Relaxed surfaces of RbCl5Zr4 (P21/m)

Miller indices refer to the conventional cell with roughly a = 12.2 Å, b = 6.8 Å, c = 6.0 Å, beta = 90.4°. A slab's termination, or an adsorbate's site, needn't be the most stable one. Unless it was free, the lattice is the bulk crystal's, which may come from another functional.

A (100) slab (10 Cl, 2 Rb and 8 Zr atoms), relaxed in r2SCAN+rVV10 with the first 8 atoms held:
20
Lattice="6.0598 0 0 0 6.7381 0 0 0 25.1157" pbc="T T F"
Zr 3.88 0.001 12.054
Zr 0.845 1.685 12.053
Zr 3.88 3.368 12.054
Zr 0.849 5.054 12.056
Cl 2.827 1.685 13.781
Cl 5.872 3.372 13.797
Cl 2.844 5.054 13.784
Cl 5.872 6.735 13.797
Cl 5.97 0 7.955
Cl 2.939 1.685 7.954
Cl 5.97 3.369 7.955
Cl 2.941 5.054 7.955
Zr 1.901 0 9.691
Zr 4.93 1.685 9.69
Zr 1.901 3.369 9.691
Zr 4.932 5.054 9.691
Cl 4.728 1.685 16.837
Rb 4.726 5.054 16.77
Cl 1.693 5.054 17.498
Rb 1.698 1.685 17.551

A (021) slab (50 Cl, 10 Rb and 40 Zr atoms), relaxed in r2SCAN+rVV10 with the first 40 atoms held:
100
Lattice="13.8667 0 0 -0.2434 12.2493 0 0 0 32.1049" pbc="T T F"
Zr 3.299 7.327 13.575
Zr 6.767 7.329 13.575
Zr 10.233 7.327 13.577
Zr 13.704 7.326 13.573
Cl 6.435 0.158 13.839
Rb 13.363 0.192 13.841
Cl 1.559 9.08 14.527
Cl 5.023 9.068 14.526
Cl 8.49 9.08 14.522
Cl 11.971 9.064 14.517
Cl 1.472 3.234 14.633
Cl 8.408 3.234 14.639
Cl 11.875 3.247 14.635
Cl 4.926 3.251 14.643
Rb 3.534 12.122 15.319
Cl 10.463 12.156 15.322
Zr 3.194 4.989 15.587
Zr 6.664 4.987 15.584
Zr 10.131 4.986 15.585
Zr 13.599 4.987 15.586
Zr 1.47 7.361 16.52
Zr 4.937 7.359 16.521
Zr 8.407 7.358 16.518
Zr 11.869 7.359 16.519
Cl 1.139 0.191 16.783
Rb 8.067 0.225 16.786
Cl 3.193 9.113 17.466
Cl 6.675 9.096 17.462
Cl 10.13 9.113 17.471
Cl 13.593 9.1 17.47
Cl 3.112 3.267 17.583
Cl 6.579 3.279 17.579
Cl 10.042 3.267 17.578
Cl 13.497 3.283 17.588
Cl 5.166 12.188 18.266
Rb 12.105 12.155 18.264
Zr 1.368 5.02 18.528
Zr 4.835 5.018 18.53
Zr 8.303 5.02 18.53
Zr 11.764 5.021 18.532
Cl 12.002 4.547 7.88
Cl 8.494 3.791 8.139
Cl 4.998 3.764 8.292
Cl 1.534 3.569 8.356
Cl 1.517 9.031 8.48
Rb 0.477 12.049 9.576
Zr 6.816 5.003 9.686
Zr 10.182 5.014 9.654
Zr 13.75 5.016 9.74
Zr 3.218 5 9.757
Zr 1.554 7.475 10.385
Zr 8.496 7.258 10.653
Zr 5.031 7.252 10.809
Zr 11.975 7.271 10.873
Cl 11.925 0.162 10.979
Rb 5.051 0.184 11.099
Cl 6.775 9.173 11.414
Cl 10.187 3.268 11.549
Cl 10.195 9.111 11.454
Cl 6.747 3.232 11.577
Cl 3.277 3.266 11.634
Cl 13.687 3.258 11.608
Cl -0.183 9.138 11.593
Cl 3.338 9.104 11.562
Cl 2.279 0.029 12.348
Zr 1.537 4.992 12.627
Rb 9.053 12.148 12.562
Zr 5.017 4.945 12.695
Zr 11.934 4.93 12.681
Zr 8.48 4.968 12.655
Zr 6.585 7.402 19.41
Zr 13.534 7.417 19.424
Rb 2.549 0.198 19.543
Zr 3.121 7.379 19.45
Zr 10.064 7.355 19.478
Cl 9.566 0.069 19.757
Cl 8.263 3.243 20.543
Cl 11.784 3.208 20.512
Cl 4.854 9.115 20.527
Cl 8.324 9.081 20.471
Cl 11.781 9.089 20.496
Cl 1.414 9.079 20.556
Cl 1.407 3.236 20.651
Cl 4.826 3.174 20.691
Rb 6.55 12.163 21.006
Cl 13.543 12.185 21.125
Zr 13.493 5.076 21.232
Zr 6.57 5.095 21.296
Zr 3.105 5.089 21.452
Zr 10.047 4.872 21.719
Zr 8.383 7.347 22.347
Zr 4.785 7.344 22.419
Zr 11.718 7.33 22.365
Rb 11.124 0.298 22.529
Zr 1.419 7.333 22.451
Cl 10.084 3.316 23.625
Cl 10.068 8.777 23.749
Cl 6.603 8.583 23.813
Cl 3.107 8.556 23.966
Cl 13.466 7.8 24.224

A (121) slab (50 Cl, 10 Rb and 40 Zr atoms), relaxed in r2SCAN+rVV10 with the first 40 atoms held:
100
Lattice="13.8667 0 0 5.0529 12.5666 0 0 0 29.0107" pbc="T T F"
Rb 0.504 0.33 12.316
Cl 7.432 0.362 12.327
Cl 5.134 3.757 12.442
Cl 8.601 3.77 12.442
Cl 12.064 3.758 12.437
Zr 3.492 7.987 12.368
Zr 6.959 7.985 12.369
Zr 10.429 7.984 12.365
Zr 13.891 7.985 12.367
Cl 1.652 3.772 12.451
Cl 5.215 9.468 13.698
Cl 8.697 9.453 13.69
Cl 12.152 9.467 13.704
Cl 15.615 9.455 13.699
Rb 4.793 0.328 13.824
Cl 11.731 0.296 13.814
Zr 3.39 5.24 13.772
Zr 6.857 5.238 13.773
Zr 10.325 5.24 13.774
Zr 13.786 5.241 13.776
Zr 5.133 7.326 15.235
Zr 8.595 7.327 15.237
Zr 12.063 7.329 15.238
Zr 15.529 7.327 15.239
Rb 14.127 12.238 15.186
Cl 7.188 12.27 15.197
Cl 3.304 3.112 15.312
Cl 6.768 3.1 15.307
Cl 10.223 3.114 15.321
Cl 13.704 3.099 15.312
Zr 5.029 4.581 16.644
Zr 8.49 4.582 16.646
Zr 11.961 4.582 16.642
Zr 15.427 4.58 16.643
Cl 6.855 8.808 16.574
Cl 10.319 8.796 16.569
Cl 13.786 8.81 16.568
Cl 17.267 8.795 16.56
Cl 11.488 12.205 16.684
Rb 18.416 12.237 16.694
Cl 12.151 8.247 6.998
Cl 5.221 8.349 7.015
Cl 15.615 8.045 7.061
Cl 8.692 8.065 7.068
Cl 12.318 11.385 8.197
Rb 1.602 1.743 8.35
Cl 5.153 11.538 8.365
Zr 10.561 6.846 8.494
Zr 13.743 6.845 8.491
Zr 3.646 6.874 8.478
Zr 6.798 6.885 8.485
Cl 10.365 4.439 9.53
Cl 13.889 4.423 9.524
Cl 3.446 4.464 9.492
Cl 6.969 4.482 9.505
Zr 5.22 9.203 9.489
Zr 12.17 9.182 9.466
Zr 8.701 8.784 9.68
Zr 15.636 8.763 9.677
Rb 6.053 1.312 9.784
Cl 3.202 0.951 10.805
Zr 5.205 5.904 10.902
Zr 8.675 5.926 10.936
Zr 12.138 5.899 10.897
Zr 15.609 5.913 10.934
Cl 7.027 10.273 11.019
Cl 10.368 10.31 10.987
Cl 13.986 10.27 10.987
Cl 17.284 10.334 11.025
Rb 10.222 1.01 11.218
Rb 8.698 11.557 17.793
Cl 1.636 2.232 17.985
Cl 4.933 2.297 18.024
Cl 8.552 2.257 18.024
Cl 11.892 2.294 17.991
Zr 10.245 6.641 18.075
Zr 3.311 6.653 18.077
Zr 6.782 6.668 18.114
Zr 13.714 6.663 18.109
Cl 15.717 11.616 18.206
Rb 12.867 11.254 19.227
Zr 3.284 3.804 19.334
Zr 10.219 3.783 19.33
Zr 6.75 3.385 19.545
Zr 13.699 3.363 19.521
Cl 5.031 8.143 19.487
Cl 8.555 8.128 19.481
Cl 11.951 8.085 19.505
Cl 15.474 8.103 19.519
Zr 5.177 5.722 20.519
Zr 8.358 5.721 20.517
Zr 12.121 5.682 20.526
Zr 15.273 5.693 20.533
Cl 13.767 1.029 20.646
Rb 17.317 10.823 20.661
Cl 6.602 1.182 20.814
Cl 3.305 4.522 21.95
Cl 10.228 4.502 21.943
Cl 13.698 4.218 21.996
Cl 6.768 4.32 22.013

A (10-1) slab (30 Cl, 6 Rb and 24 Zr atoms), relaxed in r2SCAN+rVV10:
60
Lattice="6.7381 0 0 0 13.7913 0 0 0 34.8309" pbc="T T F"
Cl 1.685 8.082 7.94
Cl 5.054 6.721 9.089
Zr 0.155 8.382 10.01
Zr 3.214 8.382 10.01
Cl 5.054 0.576 10.412
Rb 1.685 0.498 10.451
Cl 3.392 10.861 10.701
Cl 6.715 10.861 10.701
Zr 5.054 6.752 11.763
Zr 1.685 6.896 12.006
Zr 5.054 9.844 12.462
Zr 1.685 9.931 12.478
Cl 1.685 2.416 12.921
Rb 5.054 2.035 13.206
Cl 5.054 12.314 13.402
Cl 1.685 12.388 13.404
Cl 3.417 5.626 13.475
Cl 6.691 5.626 13.475
Zr 3.372 8.2 14.419
Zr 6.735 8.2 14.419
Zr 3.371 11.234 15.103
Zr 6.736 11.234 15.103
Cl 5.054 3.447 16.028
Rb 1.685 3.458 15.965
Cl 1.685 7.117 16.104
Cl 5.054 7.109 16.116
Cl 3.37 13.698 16.057
Cl 6.737 13.698 16.057
Zr 1.685 9.557 17.074
Zr 5.054 9.56 17.077
Zr 1.685 12.586 17.754
Zr 5.054 12.59 17.757
Cl 1.685 1.246 18.715
Cl 5.054 1.237 18.727
Cl 1.685 4.908 18.803
Cl 0.001 8.448 18.774
Cl 3.368 8.448 18.774
Rb 5.054 4.897 18.866
Zr 0.002 10.912 19.728
Zr 3.367 10.912 19.728
Zr 0.003 0.155 20.412
Zr 3.366 0.155 20.412
Cl 0.047 2.729 21.356
Cl 3.322 2.729 21.356
Cl 1.685 9.832 21.429
Cl 5.054 9.759 21.427
Rb 1.685 6.32 21.625
Cl 5.054 5.939 21.91
Zr 5.054 12.215 22.353
Zr 1.685 12.302 22.369
Zr 5.054 1.459 22.825
Zr 1.685 1.603 23.068
Cl 0.023 11.285 24.129
Cl 3.346 11.285 24.129
Cl 1.685 7.779 24.419
Rb 5.054 7.857 24.38
Zr 3.524 13.764 24.82
Zr 6.583 13.764 24.82
Cl 1.685 1.634 25.742
Cl 5.054 0.273 26.891

A (10-1) slab (40 Cl, 8 Rb and 32 Zr atoms), relaxed in r2SCAN+rVV10:
80
Lattice="6.7381 0 0 0 13.7913 0 0 0 40.2128" pbc="T T F"
Cl 1.685 8.026 7.984
Cl 5.054 6.685 9.142
Zr 0.157 8.354 10.052
Zr 3.213 8.354 10.052
Cl 5.054 0.484 10.347
Rb 1.685 0.45 10.387
Cl 3.392 10.841 10.717
Cl 6.715 10.841 10.717
Zr 5.054 6.737 11.813
Zr 1.685 6.877 12.056
Zr 5.054 9.839 12.483
Zr 1.685 9.925 12.494
Cl 1.685 2.518 12.745
Rb 5.054 2.039 13.076
Cl 5.054 12.321 13.407
Cl 1.685 12.397 13.407
Cl 3.42 5.639 13.544
Cl 6.687 5.639 13.544
Zr 3.371 8.213 14.454
Zr 6.736 8.213 14.454
Zr 3.372 11.249 15.113
Zr 6.735 11.249 15.113
Rb 1.685 3.378 15.876
Cl 5.054 3.363 15.926
Cl 0.001 13.718 16.066
Cl 3.368 13.718 16.066
Cl 1.685 7.146 16.153
Cl 5.054 7.137 16.166
Zr 1.685 9.591 17.099
Zr 5.054 9.596 17.107
Zr 1.685 12.606 17.767
Zr 5.054 12.617 17.766
Cl 1.685 1.253 18.741
Cl 1.685 4.794 18.721
Cl 5.054 1.259 18.759
Rb 5.054 4.782 18.767
Cl 0.002 8.505 18.81
Cl 3.367 8.505 18.81
Zr 3.372 10.964 19.763
Zr 6.735 10.964 19.763
Zr 0.003 0.176 20.45
Zr 3.366 0.176 20.45
Cl 3.372 2.635 21.403
Cl 6.736 2.635 21.403
Rb 1.685 6.357 21.445
Cl 5.054 6.346 21.491
Cl 1.685 9.88 21.454
Cl 5.054 9.887 21.472
Zr 1.685 12.314 22.447
Zr 5.054 12.325 22.446
Zr 1.685 1.543 23.106
Zr 5.054 1.548 23.113
Cl 1.685 4.003 24.047
Cl 5.054 3.994 24.06
Cl 3.37 11.213 24.147
Cl 6.737 11.213 24.147
Cl 1.685 7.777 24.287
Rb 5.054 7.762 24.337
Zr 0.003 13.682 25.1
Zr 3.366 13.682 25.1
Zr 0.002 2.927 25.759
Zr 3.367 2.927 25.759
Cl 0.051 5.5 26.668
Cl 3.318 5.5 26.668
Cl 5.054 12.534 26.806
Cl 1.685 12.61 26.806
Rb 1.685 9.101 27.137
Cl 5.054 8.621 27.468
Zr 5.054 1.214 27.719
Zr 1.685 1.301 27.73
Zr 5.054 4.263 28.157
Zr 1.685 4.403 28.4
Cl 0.023 0.299 29.496
Cl 3.346 0.299 29.496
Rb 5.054 10.69 29.825
Cl 1.685 10.655 29.866
Zr 3.526 2.786 30.161
Zr 6.582 2.786 30.161
Cl 1.685 4.455 31.071
Cl 5.054 3.114 32.228

A (320) slab (50 Cl, 10 Rb and 40 Zr atoms), relaxed in r2SCAN+rVV10 with the first 36 atoms held:
100
Lattice="6.0598 0 0 -0.5569 31.7606 0 0 0 29.0988" pbc="T T F"
Cl -0.091 11.269 12.041
Cl -0.369 27.146 12.037
Zr 1.902 9.922 13.147
Zr 1.623 25.804 13.149
Cl 5.872 4.615 13.164
Cl 5.594 20.491 13.159
Cl 2.937 12.33 13.346
Cl 2.676 28.207 13.349
Zr 0.849 7.028 13.353
Zr 0.566 22.911 13.351
Cl 4.553 1.176 13.814
Rb 4.268 17.082 13.793
Rb 1.513 0.943 14.007
Cl 1.228 16.849 13.985
Zr 4.932 10.997 14.446
Zr 4.658 26.874 14.448
Cl 2.844 5.695 14.453
Cl 2.549 21.578 14.451
Cl -0.091 13.41 14.635
Cl -0.369 29.294 14.64
Zr 3.88 8.102 14.652
Zr 3.601 23.981 14.65
Zr 1.902 12.068 15.748
Zr 1.623 27.947 15.746
Cl 5.872 6.755 15.758
Cl 5.594 22.64 15.763
Zr 0.845 9.175 15.95
Cl 2.954 14.471 15.947
Cl 2.659 30.354 15.945
Zr 0.571 25.052 15.952
Rb 4.547 3.346 16.391
Cl 4.274 19.2 16.413
Cl 1.507 3.113 16.584
Rb 1.234 18.967 16.605
Cl 2.827 7.842 17.049
Cl 2.566 23.72 17.052
Cl 2.763 3.448 7.115
Cl 2.546 19.261 7.164
Zr 1.902 5.623 8.138
Cl 3 7.921 8.053
Cl 2.772 23.753 8.068
Zr 1.694 21.448 8.18
Rb 4.065 13.073 8.84
Cl 4.013 28.984 8.786
Cl 1.036 12.782 8.97
Rb 0.979 28.629 9.101
Zr 4.998 6.692 9.283
Zr 4.768 22.53 9.302
Zr 3.86 3.935 9.385
Cl -0.077 9.126 9.423
Zr 3.66 19.746 9.425
Cl -0.336 24.999 9.412
Cl 5.862 2.459 10.101
Cl 5.668 18.322 10.225
Zr 1.895 7.769 10.54
Zr 1.632 23.636 10.542
Zr 0.804 4.808 10.734
Cl 2.952 10.182 10.729
Cl 2.671 26.053 10.726
Zr 0.584 20.664 10.769
Cl 4.012 15.266 11.103
Rb 4.039 31.163 11.126
Rb 0.996 14.799 11.507
Cl 1.005 30.714 11.495
Cl 2.872 3.484 11.713
Zr 4.931 8.852 11.848
Cl 2.658 19.344 11.751
Zr 4.656 24.731 11.843
Zr 3.867 5.946 12.03
Zr 3.599 21.822 12.036
Zr 4.939 13.155 17.067
Zr 4.666 29.038 17.061
Zr 3.879 10.245 17.255
Cl -0.177 15.646 17.344
Zr 3.607 26.131 17.254
Cl -0.427 31.512 17.338
Zr 1.9 14.317 18.336
Zr 1.653 30.205 18.348
Cl 5.865 8.918 18.374
Cl 5.59 24.794 18.382
Zr 0.844 11.338 18.556
Zr 0.575 27.225 18.559
Cl 3.24 0.79 18.926
Cl 2.878 16.664 18.934
Rb 4.239 21.239 18.851
Rb 1.559 5.086 19.041
Cl 4.591 5.277 18.966
Cl 1.203 20.901 19.134
Cl 2.815 9.983 19.68
Zr 4.889 15.218 19.678
Cl 2.548 25.867 19.68
Zr 4.659 31.081 19.682
Zr 3.772 12.441 19.798
Zr 3.517 28.318 19.805
Zr 0.793 13.52 20.924
Zr 0.552 29.394 20.941
Cl 5.768 11.218 21.033
Cl 5.518 27.095 21.038
Cl -0.069 15.698 21.943
Cl -0.304 31.58 21.951

A (11-1) slab (30 Cl, 6 Rb and 24 Zr atoms), relaxed in r2SCAN+rVV10 with the first 23 atoms held:
60
Lattice="9.0622 0 0 -4.2383 13.1239 0 0 0 28.4986" pbc="T T F"
Zr 3.551 6.814 11.929
Cl 2.75 1.741 12.138
Cl 7.27 1.495 12.246
Cl 1.596 5.079 12.229
Cl 4.186 11.281 12.155
Zr 2.23 9.546 12.455
Zr 0.27 7.221 12.984
Cl 0.895 11.704 13.209
Cl -1.675 5.464 13.274
Zr -1.048 9.952 13.504
Zr 6.058 7.623 14.033
Rb 5.251 2.583 14.233
Cl 4.112 5.88 14.321
Cl -2.383 12.098 14.268
Rb 0.717 2.271 14.356
Zr 4.734 10.355 14.556
Zr 2.778 8.026 15.085
Cl 3.405 12.514 15.316
Cl 0.835 6.274 15.38
Zr 1.459 10.757 15.605
Zr -0.501 8.432 16.134
Cl 7.76 3.359 16.343
Cl 6.606 6.697 16.434
Cl 5.498 6.048 6.749
Cl -0.99 9.358 7.822
Cl -1.57 13.002 8.287
Zr 6.095 7.899 8.366
Cl 2.192 4.101 8.52
Zr 4.12 5.718 8.86
Cl 4.812 10.036 8.958
Zr 2.864 8.317 9.452
Cl -1.029 4.344 9.685
Zr 0.969 6.009 9.88
Rb 0.541 1.258 9.984
Cl 1.557 10.539 10.026
Rb 4.91 0.769 10.146
Zr -0.388 8.708 10.249
Zr 6.854 6.35 10.815
Cl 4.815 4.636 11.078
Cl -1.656 10.888 11.131
Zr 5.497 9.127 11.415
Cl 3.065 3.097 16.419
Cl 0.206 12.897 16.498
Zr -1.777 11.165 16.596
Zr 5.328 8.88 17.197
Cl 3.442 7.061 17.406
Cl 1.17 0.2 17.522
Zr 3.935 11.669 17.73
Zr 2.218 9.233 18.242
Rb 5.302 3.747 18.519
Rb 1 4.068 18.479
Cl 0.302 7.38 18.579
Zr 0.745 11.856 18.816
Cl 6.927 0.492 18.933
Zr -1.095 9.524 19.073
Zr -2.4 12.034 19.648
Cl 5.973 7.926 19.688
Zr 4.536 10.013 20.073
Cl 3.694 0.523 20.325
Cl 3.218 5.301 20.287

A (011) slab (30 Cl, 6 Rb and 24 Zr atoms), relaxed in r2SCAN+rVV10:
60
Lattice="9.0622 0 0 -0.1862 12.2503 0 0 0 29.3987" pbc="T T F"
Cl 7.038 5.588 6.622
Cl 3.79 3.038 7.834
Zr 5.659 4.662 8.576
Zr 7.6 6.898 8.72
Cl 0.464 8.672 8.712
Cl 0.529 2.972 9.068
Zr 2.537 4.65 9.585
Zr 4.407 6.944 9.876
Cl 6.31 8.815 9.916
Rb 0.035 11.829 10.326
Rb 4.641 0.074 10.36
Cl 6.348 2.962 10.371
Zr 8.368 4.712 10.589
Zr 1.146 7.095 10.749
Cl 3.088 8.912 11.04
Cl 3.105 3.069 11.523
Zr 5.076 4.777 11.876
Zr 7.007 7.154 12.005
Cl 8.92 8.954 12.227
Cl 6.807 12.191 12.343
Cl 2.255 12.089 12.473
Cl 8.922 3.085 12.663
Zr 1.778 4.884 12.898
Zr 3.71 7.241 13.117
Cl 5.653 8.996 13.346
Cl 5.672 3.128 13.838
Zr 7.624 4.935 14.045
Zr 0.488 7.322 14.217
Cl 2.424 9.085 14.503
Rb 0.205 0.24 14.682
Rb 4.619 12.086 14.716
Cl 2.4 3.241 14.895
Zr 4.335 5.005 15.181
Zr 6.262 7.391 15.354
Cl 8.214 9.198 15.561
Cl 8.233 3.331 16.052
Zr 1.114 5.086 16.282
Zr 3.046 7.443 16.501
Cl 4.964 9.241 16.736
Cl 2.569 0.237 16.926
Cl 7.079 0.135 17.056
Cl 4.966 3.372 17.171
Zr 6.88 5.173 17.394
Zr 8.81 7.55 17.523
Cl 1.719 9.258 17.876
Cl 1.736 3.414 18.359
Zr 3.678 5.232 18.65
Zr 5.518 7.614 18.81
Rb 0.369 0.002 19.039
Cl 7.539 9.365 19.027
Rb 4.789 0.498 19.073
Cl 7.576 3.511 19.482
Zr 0.417 5.382 19.523
Zr 2.287 7.677 19.814
Cl 4.294 9.354 20.33
Cl 4.36 3.654 20.686
Zr 6.286 5.429 20.679
Zr 8.227 7.664 20.823
Cl 1.034 9.289 21.565
Cl 6.848 6.739 22.776

A (011) slab (30 Cl, 6 Rb and 24 Zr atoms), relaxed in r2SCAN+rVV10 with the first 24 atoms held:
60
Lattice="9.0622 0 0 -0.1862 12.2503 0 0 0 31.5925" pbc="T T F"
Zr 3.776 7.318 13.178
Cl 5.722 9.054 13.506
Cl 5.648 3.238 13.686
Zr 7.603 4.97 14
Zr 0.501 7.336 14.301
Cl 2.447 9.086 14.632
Rb 0.241 0.206 14.711
Rb 4.583 12.121 14.72
Cl 2.377 3.241 14.799
Zr 4.322 4.991 15.131
Zr 6.283 7.356 15.432
Cl 8.238 9.088 15.746
Cl 8.165 3.272 15.926
Zr 1.048 5.008 16.254
Zr 3.004 7.377 16.557
Cl 4.947 9.124 16.881
Cl 2.75 0.21 16.96
Cl 7.084 12.192 16.977
Cl 4.887 3.279 17.056
Zr 6.83 5.025 17.38
Zr 8.786 7.394 17.683
Cl 1.669 9.13 18.011
Cl 1.596 3.314 18.191
Zr 3.551 5.046 18.505
Cl 0.626 5.999 8.866
Cl 6.303 3.734 9.646
Rb 0.305 11.692 10.476
Rb 4.855 0.951 10.606
Zr 8.234 5.034 10.788
Cl 3.067 3.58 10.923
Zr 1.18 7.221 11.02
Cl 3.131 8.899 11.054
Zr 5.126 4.996 11.777
Zr 7.011 7.264 12.142
Cl -0.105 9.068 12.318
Cl 6.968 12.18 12.276
Cl 2.567 0.19 12.479
Cl 8.935 3.231 12.463
Zr 1.897 4.969 12.808
Zr 5.537 7.391 18.824
Cl 7.474 9.182 19.142
Rb 0.539 0.066 19.218
Rb 4.969 0.133 19.192
Cl 7.464 3.278 19.285
Zr 0.301 5.087 19.635
Zr 2.248 7.452 19.906
Cl 4.257 9.124 20.303
Cl 4.299 3.27 20.401
Zr 6.204 5.077 20.855
Zr 7.983 7.526 21.176
Cl 2.757 0.112 21.305
Cl 0.963 9.157 21.486
Cl 0.964 3.335 21.595
Zr 2.945 5.07 21.689
Zr 4.733 7.398 22.18
Zr 8.771 5.194 22.789
Cl 6.732 8.974 22.85
Cl 6.755 3.654 23.006
Zr 1.876 7.365 23.071
Cl 3.793 7.913 24.614

A (110) slab (30 Cl, 6 Rb and 24 Zr atoms), relaxed in r2SCAN+rVV10:
60
Lattice="6.0598 0 0 -0.2785 13.9796 0 0 0 33.4655" pbc="T T F"
Cl 3.616 4.5 7.463
Cl 5.713 0.426 7.975
Zr 3.856 2.188 8.41
Cl 0.81 6.131 8.352
Rb 4.278 11.204 9.343
Zr 5.417 4.324 9.419
Cl 1.246 10.722 9.514
Zr 0.864 1.895 9.754
Zr 2.3 4.674 9.926
Cl 3.026 0.445 10.194
Cl 2.985 7.138 10.847
Zr 3.978 2.671 11.42
Zr 4.88 5.645 11.845
Cl -0.014 1.118 12.063
Cl -0.08 7.99 12.333
Cl 4.241 11.91 12.433
Rb 1.208 11.449 12.595
Zr 0.891 3.533 12.66
Zr 1.897 6.424 13.125
Cl 2.841 2 13.674
Cl 2.931 8.755 13.856
Zr 3.887 4.346 14.357
Zr 4.928 7.257 14.704
Cl 5.925 2.814 15.042
Rb 4.258 13.435 15.232
Cl -0.099 9.567 15.382
Cl 1.216 13.002 15.42
Zr 0.842 5.139 15.743
Zr 1.899 8.023 16.153
Cl 2.815 3.637 16.634
Cl 2.966 10.343 16.831
Zr 3.882 5.957 17.312
Zr 4.94 8.841 17.723
Cl 4.565 0.978 18.046
Cl 5.88 4.413 18.084
Rb 1.523 0.545 18.233
Cl -0.143 11.166 18.424
Zr 0.853 6.723 18.762
Zr 1.895 9.634 19.108
Cl 2.85 5.224 19.61
Cl 2.941 11.98 19.792
Zr 3.885 7.556 20.341
Zr 4.89 10.447 20.806
Rb 4.573 2.531 20.87
Cl 1.54 2.07 21.033
Cl 5.861 5.989 21.132
Cl 5.795 12.861 21.403
Zr 0.901 8.335 21.62
Zr 1.804 11.309 22.046
Cl 2.797 6.842 22.619
Cl 2.755 13.535 23.272
Zr 3.482 9.306 23.539
Zr 4.917 12.085 23.711
Cl 4.535 3.258 23.951
Zr 0.365 9.656 24.047
Rb 1.504 2.776 24.122
Cl 4.972 7.849 25.114
Zr 1.926 11.792 25.056
Cl 0.068 13.553 25.49
Cl 2.165 9.48 26.002

A (10-2) slab (50 Cl, 10 Rb and 40 Zr atoms), relaxed in r2SCAN+rVV10 with the first 40 atoms held:
100
Lattice="6.7381 0 0 0 25.375 0 0 0 30.4399" pbc="T T F"
Cl 3.372 10.339 12.948
Cl 6.735 10.339 12.948
Cl 1.685 23.006 12.938
Cl 5.054 23.014 12.954
Zr 1.685 6.129 13.112
Zr 5.054 6.134 13.115
Zr 3.37 18.819 13.11
Zr 6.737 18.819 13.11
Rb 1.685 14.034 13.712
Cl 5.054 14 13.715
Rb 5.054 1.024 13.803
Cl 1.685 1.058 13.8
Zr 1.685 8.924 14.4
Zr 5.054 8.928 14.403
Zr 0.001 21.614 14.404
Zr 3.368 21.614 14.404
Cl 0.003 4.719 14.566
Cl 3.366 4.719 14.566
Cl 1.685 17.418 14.561
Cl 5.054 17.426 14.577
Cl 1.685 11.109 15.863
Cl 5.054 11.117 15.879
Cl 3.372 23.816 15.873
Cl 6.735 23.816 15.873
Zr 3.37 6.921 16.036
Zr 6.737 6.921 16.036
Zr 1.685 19.607 16.037
Zr 5.054 19.611 16.04
Rb 1.685 2.137 16.637
Cl 5.054 2.103 16.64
Cl 1.685 14.535 16.725
Rb 5.054 14.501 16.728
Zr 0.001 9.717 17.329
Zr 3.368 9.717 17.329
Zr 1.685 22.402 17.325
Zr 5.054 22.406 17.328
Cl 1.685 5.521 17.486
Cl 5.054 5.529 17.502
Cl 0.003 18.197 17.492
Cl 3.366 18.197 17.492
Cl 1.685 18.11 7.7
Cl 5.054 18.402 7.731
Cl 1.685 24.541 7.694
Cl 0 5.578 7.825
Cl 3.369 5.578 7.825
Rb 5.054 24.487 7.838
Zr 1.685 7.083 9.149
Zr 5.054 7.117 9.111
Zr 0.147 19.718 9.064
Zr 3.222 19.718 9.064
Cl 1.685 14.98 9.365
Cl 3.388 22.148 10.016
Cl 6.719 22.148 10.016
Cl 1.685 9.556 10.067
Cl 5.054 9.58 10.054
Zr 1.685 17.428 10.212
Zr 3.384 5.068 10.408
Zr 6.723 5.068 10.408
Cl 5.054 0.699 10.492
Zr 5.054 17.93 10.452
Rb 5.054 13.446 10.645
Rb 1.685 0.174 10.709
Zr 0.002 8.166 11.509
Zr 3.367 8.166 11.509
Zr 1.685 20.807 11.505
Zr 5.054 20.818 11.536
Cl 1.685 3.707 11.79
Cl 5.054 3.77 11.898
Cl 3.423 16.436 11.874
Cl 6.684 16.436 11.874
Cl 1.685 24.766 18.542
Cl 0.054 12.099 18.566
Cl 3.315 12.099 18.566
Cl 5.054 24.828 18.65
Zr 1.685 7.717 18.904
Zr 5.054 7.728 18.935
Zr 3.371 20.369 18.931
Zr 6.737 20.369 18.931
Rb 5.054 2.986 19.731
Rb 1.685 15.09 19.795
Cl 1.685 2.461 19.948
Zr 1.685 10.605 19.988
Zr 0.015 23.468 20.032
Zr 3.354 23.468 20.032
Zr 5.054 11.107 20.228
Cl 0.019 6.387 20.424
Cl 3.35 6.387 20.424
Cl 1.685 18.956 20.386
Cl 5.054 18.979 20.373
Cl 5.054 13.556 21.075
Zr 1.685 21.419 21.329
Zr 5.054 21.452 21.291
Zr 3.516 8.817 21.376
Zr 6.591 8.817 21.376
Rb 1.685 4.048 22.602
Cl 0 22.957 22.615
Cl 3.369 22.957 22.615
Cl 5.054 3.994 22.746
Cl 1.685 10.133 22.709
Cl 5.054 10.426 22.74
